Relaxed structures from a DFT study of the gas-phase ligand exchange Si(CH3)3(N(CH3)2) + AlH3 → SiH(CH3)3 + AlH2(N(CH3)2)

They can include metastable forms and fragments. Learned potentials proposed many of the starting structures.

The reactants' complex (1 Al, 5 C, 18 H, 1 N and 1 Si atoms, singlet), relaxed in ωB97X-D3(BJ):
26
pbc="F F F"
C -0.345 1.937 0.456
H 0.285 1.887 1.355
H -0.117 2.878 -0.068
H -1.406 1.942 0.753
N -0.045 0.792 -0.434
C -0.978 0.797 -1.584
H -0.653 0.06 -2.33
H -2.008 0.562 -1.266
H -0.966 1.789 -2.057
Si -0.104 -0.785 0.465
C -0.212 -2.171 -0.771
H -0.108 -3.127 -0.232
H 0.599 -2.108 -1.511
H -1.178 -2.191 -1.297
C -1.638 -0.77 1.534
H -1.569 -0.043 2.357
H -2.549 -0.553 0.956
H -1.765 -1.768 1.985
C 1.416 -0.931 1.522
H 1.556 -0.063 2.183
H 2.323 -1.037 0.911
H 1.317 -1.829 2.155
Al 1.821 1.136 -1.177
H 1.483 2.32 -2.209
H 2.651 1.564 0.126
H 2.19 -0.289 -1.822
